Relaxed surfaces of IrAsTe (P213)

Miller indices refer to the conventional cell with roughly a = 6.2 Å. A slab's termination, or an adsorbate's site, needn't be the most stable one. Unless it was free, the lattice is the bulk crystal's, which may come from another functional.

A (100) slab (8 As, 8 Ir and 8 Te atoms), relaxed in r2SCAN+rVV10:
24
Lattice="6.1833 0 0 0 6.1833 0 0 0 25.1069" pbc="T T F"
Te 2.312 0.829 7.104
As 0.842 3.984 7.259
Ir 6.163 6.092 8.017
Ir 2.96 3.156 8.131
Te 5.424 2.351 8.579
As 3.842 5.439 8.637
As 2.331 2.283 10.258
Te 0.759 5.389 10.278
Ir 3.161 0.046 10.931
Ir 0.065 2.99 11.063
As 5.426 0.726 11.761
Te 3.848 3.814 11.754
As 0.757 3.818 13.345
Te 2.335 0.722 13.353
Ir 6.118 6.081 14.044
Ir 3.022 3.137 14.175
Te 5.425 2.298 14.829
As 3.853 5.374 14.849
As 2.341 2.347 16.47
Te 0.76 5.443 16.528
Ir 3.223 0.065 16.976
Ir 0.02 3 17.09
As 5.342 0.892 17.848
Te 3.872 3.921 18.003

A (201) slab (16 As, 16 Ir and 16 Te atoms), relaxed in r2SCAN+rVV10:
48
Lattice="6.1833 0 0 0 13.8262 0 0 0 24.735" pbc="T T F"
As 5.951 12.841 7.233
As 0.882 9.221 7.379
Ir 0.034 1.257 7.8
Te 0.82 3.775 7.763
Te 5.388 7.184 7.803
Ir 3.018 8.276 7.908
Te 3.71 1.701 8.292
Te 2.347 12.166 8.388
Ir 6.089 11.017 8.813
Ir 3.136 4.229 8.996
As 3.826 10.042 9.263
As 2.279 6.508 9.365
As 5.44 4.467 9.874
As 0.704 1.023 10.026
Ir 2.962 0.04 10.336
Ir 0.045 6.804 10.348
Te 5.366 12.794 10.63
Te 0.703 9.331 10.684
Te 3.833 7.252 11.318
Te 2.334 3.767 11.351
Ir 6.105 2.738 11.582
Ir 3.114 9.781 11.641
As 3.837 1.739 11.978
As 2.289 12.116 12.009
As 5.381 10.006 12.726
As 0.746 6.556 12.757
Ir 0.022 12.34 13.094
Ir 3.014 5.558 13.153
Te 0.741 1.043 13.417
Te 5.425 4.528 13.384
Te 2.274 9.328 14.105
Te 3.795 12.79 14.051
Ir 3.137 1.492 14.387
Ir 6.054 8.255 14.399
As 3.796 7.273 14.709
As 2.349 3.829 14.861
As 5.37 1.788 15.37
As 0.734 12.08 15.472
Ir 0.045 4.067 15.739
Ir 2.998 11.105 15.922
Te 5.438 9.956 16.347
Te 0.618 6.594 16.443
Ir 6.109 0.02 16.827
Te 2.297 1.111 16.932
Ir 3.126 7.039 16.935
Te 3.912 4.52 16.972
As 3.974 12.901 17.356
As 2.859 9.281 17.502

A (110) slab (12 As, 12 Ir and 12 Te atoms), relaxed in r2SCAN+rVV10:
36
Lattice="6.1833 0 0 0 8.7444 0 0 0 27.4934" pbc="T T F"
Te 3.009 0.044 7.082
Te 5.462 5.443 8.055
Ir 3.233 2.202 8.522
As 0.947 7.538 8.472
Ir 3.141 6.508 8.567
As 5.464 2.182 9.268
As 2.4 4.328 9.403
Ir 6.144 0.04 10.368
Ir 0.109 4.244 10.395
Te 2.353 1.063 10.546
As 3.907 7.667 10.492
Te 3.891 4.362 11.542
Te 0.782 6.544 11.562
As 0.776 3.257 12.613
Te 5.445 1.128 12.657
Ir 3.193 6.656 12.655
Ir 3.038 2.187 12.794
As 5.454 6.57 13.7
As 2.362 8.733 13.793
Ir 6.13 4.371 14.7
Te 2.353 5.43 14.836
Ir 0.102 8.647 14.838
As 3.868 3.301 14.88
Te 3.874 0.014 15.932
Te 0.799 2.196 15.951
Te 5.445 5.496 16.947
As 0.815 7.636 17.002
Ir 3.2 2.314 17.098
Ir 3.053 6.519 17.125
As 5.491 2.23 18.09
As 2.372 4.376 18.226
Ir 0.049 0.05 18.926
Ir 0.142 4.356 18.972
As 4.039 7.765 19.021
Te 2.37 1.115 19.438
Te 6.101 6.514 20.412

A (210) slab (32 As, 32 Ir and 32 Te atoms), relaxed in r2SCAN+rVV10 with the first 44 atoms held:
96
Lattice="12.3665 0 0 0 13.8262 0 0 0 25.4423" pbc="T T F"
Te 5.43 3.138 11.002
Te 11.614 3.138 11.002
Te 3.844 6.576 10.966
Te 10.028 6.576 10.966
As 3.848 10.047 11
As 10.031 10.047 11
As 5.427 13.488 10.97
As 11.611 13.488 10.97
Ir 6.115 11.092 11.247
Ir 12.298 11.092 11.247
Ir 3.023 4.117 11.431
Ir 9.206 4.117 11.431
As 2.336 1.721 11.707
As 8.519 1.721 11.707
As 0.756 5.162 11.677
As 6.939 5.162 11.677
Te 0.753 8.632 11.711
Te 6.936 8.632 11.711
Te 2.339 12.071 11.675
Te 8.522 12.071 11.675
Ir 0.069 1.291 12.69
Ir 6.252 1.291 12.69
Ir 3.16 8.388 12.752
Ir 9.343 8.388 12.752
Te 3.844 1.046 13.731
Te 10.028 1.046 13.731
As 5.427 7.958 13.735
As 11.611 7.958 13.735
As 3.848 4.516 13.766
As 10.031 4.516 13.766
Te 5.43 11.434 13.767
Te 11.614 11.434 13.767
Ir 6.115 5.561 14.012
Ir 12.298 5.561 14.012
Ir 3.023 12.413 14.196
Ir 9.206 12.413 14.196
Te 2.339 6.541 14.44
Te 8.522 6.541 14.44
As 0.756 13.458 14.442
As 6.939 13.458 14.442
Te 0.753 3.102 14.476
Te 6.936 3.102 14.476
As 2.336 10.016 14.472
As 8.519 10.016 14.472
Ir 0.491 12.2 7.547
Ir 2.99 5.56 7.573
Te 3.232 12.12 7.844
Te 10.186 12.129 7.925
As 0.286 5.202 8.049
Te 11.546 8.588 8.088
Te 5.412 8.698 8.063
As 4.085 1.623 8.239
As 5.325 5.182 8.21
As 10.135 1.788 8.307
Ir 12.321 2.824 8.609
Ir 6.117 2.866 8.639
Te 8.596 3.886 8.809
Ir 3.034 9.613 8.759
Ir 9.242 9.723 8.772
Te 6.995 0.307 8.86
Te 0.784 0.376 8.985
Te 2.429 3.563 8.954
As 2.313 7.304 9.021
As 8.433 7.414 9.002
As 7.01 10.592 9.037
As 0.766 10.474 9.06
Ir 0.119 6.815 9.909
Ir 6.224 6.821 9.878
Ir 3.155 0.109 9.984
Ir 9.384 0.109 9.971
Ir 0.061 9.552 15.443
Ir 3.219 2.846 15.535
Ir 6.291 9.588 15.495
Ir 9.305 2.875 15.569
As 5.407 2.317 16.431
As 11.523 2.327 16.422
Te 10.081 9.237 16.439
As 3.925 12.891 16.426
As 10.043 13 16.383
Te 5.501 6.132 16.468
Te 11.689 5.797 16.63
Te 3.87 9.439 16.591
Ir 12.297 0.053 16.657
Ir 6.181 13.803 16.703
Ir 9.175 6.773 16.84
Ir 3.057 6.89 16.809
As 0.876 7.916 17.128
As 8.378 4.487 17.25
Te 2.322 0.981 17.334
As 7.134 8.022 17.254
Te 8.482 1.057 17.41
As 3.362 4.48 17.375
Te 7.073 11.394 17.495
Te 0.119 11.348 17.608
Ir 6.024 4.116 17.859
Ir 9.758 11.254 17.878
